Relaxed structures: P63/mmc Ru(0001) on P212121 Ag2GeO3(010)

8 cells of Ru(0001) on 1 of Ag2GeO3(010), with [1-100] along [100]; the film is strained by −0.5% and −2.9% in the plane and +0.9% along its normal. The learned potential PET-MAD placed the film on the substrate, for up to three pairs of terminations. DFT then relaxed up to 6 Å on each side of the interface, with the rest of the substrate held and the rest of the film rigid, and the same atoms of each slab alone.

The interface (28 Ag, 14 Ge, 42 O and 48 Ru atoms), relaxed in r2SCAN+rVV10:
132
Lattice="4.6517 0 0 0 10.4887 0 0 0 50.4" pbc="T T F"
O 1.635 3.17 7.41
O 1.607 6.218 7.358
Ag 2.8 1.404 7.716
Ag 2.659 8.108 7.787
Ge 2.194 4.722 7.869
O 3.817 10.026 7.957
O 3.381 4.699 9.121
Ag 0.121 2.849 9.266
Ag 4.412 6.551 9.357
Ge 0.042 9.819 9.441
O 0.911 8.332 9.581
O 1.199 0.668 9.743
O 3.561 9.875 10.83
O 3.233 2.212 11.014
Ge 2.387 0.69 11.1
Ag 1.97 3.945 11.156
Ag 2.282 7.648 11.248
O 0.728 5.638 11.434
O 1.638 0.413 12.627
Ag 0.087 2.368 12.752
Ge 4.545 5.916 12.916
Ag 0.421 9.172 12.897
O 3.725 7.462 12.99
O 3.365 4.606 13.202
O 1.039 5.882 14.293
O 1.399 3.027 14.505
Ag 2.747 1.316 14.598
Ge 2.22 4.573 14.578
Ag 2.413 8.121 14.743
O 3.964 10.076 14.868
O 3.014 4.832 16.092
Ag 4.565 2.877 16.217
Ag 4.231 6.561 16.362
Ge 0.106 9.817 16.382
O 0.927 8.271 16.455
O 1.286 0.638 16.667
O 3.612 9.851 17.758
Ge 2.432 0.672 18.044
O 3.252 2.217 17.97
Ag 1.905 3.928 18.064
Ag 2.239 7.612 18.209
O 0.688 5.657 18.333
O 1.638 0.413 19.557
Ag 0.087 2.368 19.682
Ge 4.545 5.916 19.847
Ag 0.421 9.172 19.827
O 3.725 7.462 19.92
O 3.365 4.606 20.133
O 1.039 5.882 21.223
O 1.399 3.027 21.436
Ag 2.747 1.316 21.529
Ge 2.22 4.573 21.509
Ag 2.413 8.121 21.674
O 3.964 10.076 21.799
O 3.014 4.832 23.023
Ag 4.565 2.877 23.147
Ag 4.231 6.561 23.293
Ge 0.106 9.817 23.312
O 0.927 8.271 23.386
O 1.286 0.638 23.598
O 3.612 9.851 24.689
O 3.252 2.217 24.901
Ge 2.432 0.672 24.974
Ag 1.905 3.928 24.994
Ag 2.239 7.612 25.139
O 0.688 5.657 25.264
O 1.615 0.433 26.473
Ag 0.059 2.35 26.66
Ag 0.4 9.175 26.722
Ge 4.544 5.911 26.77
O 3.711 7.44 26.863
O 3.395 4.601 27.148
O 1.068 5.934 28.134
O 1.378 3.094 28.409
Ag 2.634 1.326 28.504
Ge 2.22 4.611 28.499
Ag 2.368 8.247 28.569
O 3.858 10.074 28.573
O 3.001 5.003 30.006
Ag 4.37 6.672 29.998
Ag 4.468 2.814 30.058
O 0.912 8.452 30.246
Ge 4.467 9.951 30.218
O 1.098 0.735 30.351
Ru 3.396 4.602 32.317
Ru 1.114 0.708 32.398
Ru 3.405 2.006 32.433
Ru 1.096 3.308 32.437
Ru 1.092 5.907 32.428
Ru 3.396 7.233 32.447
Ru 1.104 8.517 32.393
Ru 3.408 9.855 32.416
Ru 4.189 0.684 34.484
Ru 1.871 1.993 34.495
Ru 4.189 3.307 34.457
Ru 1.867 4.615 34.48
Ru 4.193 5.915 34.458
Ru 1.866 7.233 34.484
Ru 4.189 8.543 34.479
Ru 1.851 9.855 34.5
Ru 1.084 0.681 36.632
Ru 3.413 1.987 36.626
Ru 1.088 3.303 36.631
Ru 3.409 4.612 36.625
Ru 1.087 5.925 36.631
Ru 3.413 7.237 36.626
Ru 1.084 8.546 36.635
Ru 3.411 9.856 36.613
Ru 4.192 0.679 38.792
Ru 1.866 1.99 38.792
Ru 4.192 3.301 38.792
Ru 1.866 4.612 38.792
Ru 4.192 5.924 38.792
Ru 1.866 7.235 38.792
Ru 4.192 8.546 38.792
Ru 1.866 9.857 38.792
Ru 1.08 0.68 40.956
Ru 3.406 1.991 40.956
Ru 1.08 3.302 40.956
Ru 3.406 4.613 40.956
Ru 1.08 5.924 40.956
Ru 3.406 7.236 40.956
Ru 1.08 8.547 40.956
Ru 3.406 9.858 40.956
Ru 4.199 0.68 43.03
Ru 1.874 1.991 43.03
Ru 4.199 3.302 43.03
Ru 1.874 4.613 43.03
Ru 4.199 5.924 43.03
Ru 1.874 7.236 43.03
Ru 4.199 8.547 43.03
Ru 1.874 9.858 43.03

The slab of P212121 Ag2GeO3(010) alone (28 Ag, 14 Ge and 42 O atoms), relaxed in r2SCAN+rVV10:
84
Lattice="4.6517 0 0 0 10.4887 0 0 0 38.4" pbc="T T F"
O 1.607 6.218 7.62
O 1.635 3.17 7.673
Ag 2.8 1.404 7.979
Ag 2.659 8.108 8.049
Ge 2.194 4.722 8.132
O 3.817 10.026 8.22
O 3.381 4.699 9.383
Ag 0.121 2.849 9.528
Ag 4.412 6.551 9.62
Ge 0.042 9.819 9.704
O 0.911 8.332 9.844
O 1.199 0.668 10.006
O 3.561 9.875 11.093
O 3.233 2.212 11.277
Ge 2.387 0.69 11.362
Ag 1.97 3.945 11.418
Ag 2.282 7.648 11.511
O 0.728 5.638 11.697
O 1.638 0.413 12.889
Ag 0.087 2.368 13.014
Ge 4.545 5.916 13.179
Ag 0.421 9.172 13.159
O 3.725 7.462 13.252
O 3.365 4.606 13.465
O 1.039 5.882 14.555
O 1.399 3.027 14.768
Ge 2.22 4.573 14.841
Ag 2.747 1.316 14.861
Ag 2.413 8.121 15.006
O 3.964 10.076 15.131
O 3.014 4.832 16.355
Ag 4.565 2.877 16.48
Ag 4.231 6.561 16.625
Ge 0.106 9.817 16.644
O 0.927 8.271 16.718
O 1.286 0.638 16.93
O 3.612 9.851 18.021
O 3.252 2.217 18.233
Ge 2.432 0.672 18.306
Ag 1.905 3.928 18.326
Ag 2.239 7.612 18.471
O 0.688 5.657 18.596
O 1.638 0.413 19.82
Ag 0.087 2.368 19.945
Ge 4.545 5.916 20.11
Ag 0.421 9.172 20.09
O 3.725 7.462 20.183
O 3.365 4.606 20.395
O 1.039 5.882 21.486
O 1.399 3.027 21.698
Ag 2.747 1.316 21.791
Ge 2.22 4.573 21.772
Ag 2.413 8.121 21.936
O 3.964 10.076 22.061
O 3.014 4.832 23.285
Ag 4.565 2.877 23.41
Ag 4.231 6.561 23.555
O 0.927 8.271 23.648
Ge 0.106 9.817 23.575
O 1.286 0.638 23.861
O 3.612 9.851 24.951
Ge 2.432 0.672 25.237
O 3.252 2.217 25.163
Ag 1.905 3.928 25.257
Ag 2.239 7.612 25.402
O 0.688 5.657 25.527
O 1.6 0.399 26.725
Ag 0.045 2.394 26.907
Ag 0.359 9.193 26.99
Ge 4.592 5.931 27.053
O 3.748 7.458 27.134
O 3.419 4.627 27.324
O 1.128 5.919 28.41
O 1.403 3.094 28.575
Ge 2.284 4.577 28.705
Ag 2.565 1.314 28.789
Ag 2.218 8.076 28.856
O 3.588 9.945 29.031
O 3.152 4.792 30.191
Ge 0.147 9.972 30.255
Ag 4.33 2.87 30.352
Ag 4.184 6.654 30.421
O 0.719 8.422 30.7
O 0.741 0.969 30.784

The strained slab of P63/mmc Ru(0001) alone (48 Ru atoms), relaxed in r2SCAN+rVV10:
48
Lattice="4.6517 0 0 0 10.4887 0 0 0 24" pbc="T T F"
Ru 1.061 0.684 6.684
Ru 3.386 1.995 6.684
Ru 1.061 3.306 6.684
Ru 3.386 4.617 6.684
Ru 1.061 5.928 6.684
Ru 3.386 7.239 6.684
Ru 1.061 8.55 6.684
Ru 3.386 9.862 6.684
Ru 4.169 0.684 8.76
Ru 1.843 1.995 8.76
Ru 4.169 3.306 8.76
Ru 1.843 4.617 8.76
Ru 4.169 5.928 8.76
Ru 1.843 7.239 8.76
Ru 4.169 8.55 8.76
Ru 1.843 9.861 8.76
Ru 1.065 0.684 10.902
Ru 3.391 1.995 10.902
Ru 1.065 3.306 10.902
Ru 3.391 4.617 10.902
Ru 1.065 5.928 10.902
Ru 3.391 7.239 10.902
Ru 1.065 8.551 10.902
Ru 3.391 9.862 10.902
Ru 4.167 0.684 13.068
Ru 1.841 1.995 13.068
Ru 4.167 3.306 13.068
Ru 1.841 4.617 13.068
Ru 4.167 5.928 13.068
Ru 1.841 7.24 13.068
Ru 4.167 8.551 13.068
Ru 1.841 9.862 13.068
Ru 1.055 0.685 15.232
Ru 3.381 1.996 15.232
Ru 1.055 3.307 15.232
Ru 3.381 4.618 15.232
Ru 1.055 5.929 15.232
Ru 3.381 7.24 15.232
Ru 1.055 8.552 15.232
Ru 3.381 9.863 15.232
Ru 4.174 0.685 17.306
Ru 1.849 1.996 17.306
Ru 4.174 3.307 17.306
Ru 1.849 4.618 17.306
Ru 4.174 5.929 17.306
Ru 1.849 7.24 17.306
Ru 4.174 8.552 17.306
Ru 1.849 9.863 17.306

The interface (28 Ag, 14 Ge, 42 O and 48 Ru atoms), relaxed in r2SCAN+rVV10:
132
Lattice="4.6517 0 0 0 10.4887 0 0 0 50.4" pbc="T T F"
O 0.366 6.153 6.568
Ag 2.047 7.225 7.101
Ge 4.376 5.913 8.144
O 3.177 4.633 8.29
O 3.622 7.516 8.52
Ag 0.585 9.147 8.482
O 0.866 5.697 9.508
O 1.341 2.867 9.66
Ge 2.114 4.421 9.69
Ag 2.701 1.278 9.802
O 4.02 10.147 10.087
Ag 2.34 7.885 10.211
O 2.906 4.716 11.217
Ag 4.555 2.889 11.393
Ag 4.2 6.387 11.621
Ge 0.095 9.814 11.626
O 0.832 8.23 11.728
O 1.286 0.6 11.931
O 3.612 9.851 12.999
O 3.252 2.217 13.211
Ge 2.432 0.672 13.285
Ag 1.905 3.928 13.304
Ag 2.239 7.612 13.45
O 0.688 5.657 13.574
O 1.638 0.413 14.798
Ag 0.087 2.368 14.923
Ge 4.545 5.916 15.088
Ag 0.421 9.172 15.068
O 3.725 7.462 15.161
O 3.365 4.606 15.374
O 1.039 5.882 16.464
O 1.399 3.027 16.676
Ag 2.747 1.316 16.77
Ge 2.22 4.573 16.75
Ag 2.413 8.121 16.915
O 3.964 10.076 17.04
O 3.014 4.832 18.264
Ag 4.565 2.877 18.388
Ag 4.231 6.561 18.534
O 0.927 8.271 18.627
Ge 0.106 9.817 18.553
O 1.286 0.638 18.839
O 3.612 9.851 19.93
O 3.252 2.217 20.142
Ge 2.432 0.672 20.215
Ag 1.905 3.928 20.235
Ag 2.239 7.612 20.38
O 0.688 5.657 20.505
O 1.638 0.413 21.729
Ag 0.087 2.368 21.854
Ge 4.545 5.916 22.018
Ag 0.421 9.172 21.999
O 3.725 7.462 22.092
O 3.365 4.606 22.304
O 1.039 5.882 23.395
O 1.399 3.027 23.607
Ag 2.747 1.316 23.7
Ge 2.22 4.573 23.681
Ag 2.413 8.121 23.845
O 3.964 10.076 23.97
O 3.014 4.832 25.194
Ag 4.565 2.877 25.319
Ag 4.231 6.561 25.464
Ge 0.106 9.817 25.484
O 0.927 8.271 25.557
O 1.286 0.638 25.77
O 3.63 9.894 26.864
O 3.064 2.291 26.955
Ag 1.77 4.243 27.036
Ge 2.413 0.683 27.155
Ag 2.305 7.79 27.457
O 0.714 6.105 27.612
Ag 4.557 2.668 28.377
O 1.792 0.311 28.724
O 3.306 4.915 28.999
Ge 4.506 6.239 29.112
Ag 0.351 9.33 29.17
O 3.651 7.723 29.392
O 1.423 2.955 29.773
Ge 2.09 4.477 30.196
O 0.966 5.824 30.474
Ag 2.674 10.097 30.795
Ag 0.27 1.335 30.89
O 3.024 4.24 31.683
Ru 3.878 0.192 33.204
Ru 3.871 2.835 33.227
Ru 3.85 5.444 33.238
Ru 1.526 6.783 33.199
Ru 3.867 8.09 33.204
Ru 1.543 9.376 33.217
Ru 1.569 1.482 33.251
Ru 1.594 4.129 33.28
Ru 2.337 0.198 35.304
Ru 0.02 1.515 35.283
Ru 2.337 2.818 35.312
Ru 4.65 4.14 35.306
Ru 2.331 5.466 35.303
Ru 0.014 6.772 35.275
Ru 2.332 8.062 35.262
Ru 4.65 9.375 35.295
Ru 3.884 0.207 37.436
Ru 1.559 1.517 37.44
Ru 3.886 2.824 37.446
Ru 1.555 4.139 37.443
Ru 3.883 5.457 37.446
Ru 1.551 6.762 37.443
Ru 3.881 8.07 37.444
Ru 1.558 9.381 37.436
Ru 2.334 0.206 39.607
Ru 0.008 1.517 39.607
Ru 2.334 2.828 39.607
Ru 0.008 4.139 39.607
Ru 2.334 5.451 39.607
Ru 0.008 6.762 39.607
Ru 2.334 8.073 39.607
Ru 0.008 9.384 39.607
Ru 3.874 0.207 41.771
Ru 1.548 1.518 41.771
Ru 3.874 2.829 41.771
Ru 1.548 4.141 41.771
Ru 3.874 5.452 41.771
Ru 1.548 6.763 41.771
Ru 3.874 8.074 41.771
Ru 1.548 9.385 41.771
Ru 2.341 0.207 43.844
Ru 0.015 1.518 43.844
Ru 2.341 2.829 43.844
Ru 0.015 4.141 43.844
Ru 2.341 5.452 43.844
Ru 0.015 6.763 43.844
Ru 2.341 8.074 43.844
Ru 0.015 9.385 43.844

The slab of P212121 Ag2GeO3(010) alone (28 Ag, 14 Ge and 42 O atoms), relaxed in r2SCAN+rVV10:
84
Lattice="4.6517 0 0 0 10.4887 0 0 0 40.32" pbc="T T F"
O 0.366 6.153 7.347
Ag 2.047 7.225 7.88
Ge 4.376 5.913 8.923
O 3.177 4.633 9.069
O 3.622 7.516 9.299
Ag 0.585 9.147 9.261
O 0.866 5.697 10.287
O 1.341 2.867 10.439
Ge 2.114 4.421 10.469
Ag 2.701 1.278 10.581
O 4.02 10.147 10.866
Ag 2.34 7.885 10.99
O 2.906 4.716 11.996
Ag 4.555 2.889 12.172
Ag 4.2 6.387 12.4
Ge 0.095 9.814 12.405
O 0.832 8.23 12.507
O 1.286 0.6 12.71
O 3.612 9.851 13.778
O 3.252 2.217 13.99
Ge 2.432 0.672 14.064
Ag 1.905 3.928 14.083
Ag 2.239 7.612 14.228
O 0.688 5.657 14.353
O 1.638 0.413 15.577
Ag 0.087 2.368 15.702
Ag 0.421 9.172 15.847
Ge 4.545 5.916 15.867
O 3.725 7.462 15.94
O 3.365 4.606 16.152
O 1.039 5.882 17.243
Ag 2.747 1.316 17.549
O 1.399 3.027 17.455
Ge 2.22 4.573 17.529
Ag 2.413 8.121 17.694
O 3.964 10.076 17.819
O 3.014 4.832 19.042
Ag 4.565 2.877 19.167
Ag 4.231 6.561 19.312
Ge 0.106 9.817 19.332
O 0.927 8.271 19.406
O 1.286 0.638 19.618
O 3.612 9.851 20.709
O 3.252 2.217 20.921
Ge 2.432 0.672 20.994
Ag 1.905 3.928 21.014
Ag 2.239 7.612 21.159
O 0.688 5.657 21.284
O 1.638 0.413 22.508
Ag 0.087 2.368 22.633
Ge 4.545 5.916 22.797
Ag 0.421 9.172 22.778
O 3.725 7.462 22.871
O 3.365 4.606 23.083
O 1.039 5.882 24.174
O 1.399 3.027 24.386
Ag 2.747 1.316 24.479
Ge 2.22 4.573 24.459
Ag 2.413 8.121 24.624
O 3.964 10.076 24.749
O 3.014 4.832 25.973
Ag 4.565 2.877 26.098
Ag 4.231 6.561 26.243
O 0.927 8.271 26.336
Ge 0.106 9.817 26.263
O 1.286 0.638 26.548
O 3.608 9.876 27.616
O 3.172 2.25 27.827
Ge 2.423 0.669 27.915
Ag 1.873 4.095 27.921
Ag 2.225 7.6 28.16
O 0.588 5.778 28.323
Ag 0.017 2.593 29.347
O 1.698 0.342 29.455
Ag 0.365 9.221 29.737
Ge 4.447 6.069 29.848
O 3.671 7.622 29.886
O 3.198 4.794 30.019
O 1.324 2.974 31.007
Ag 2.916 1.314 31.068
O 0.86 5.857 31.248
Ge 2.058 4.576 31.385
Ag 4.377 3.242 32.438
O 2.707 4.361 32.961
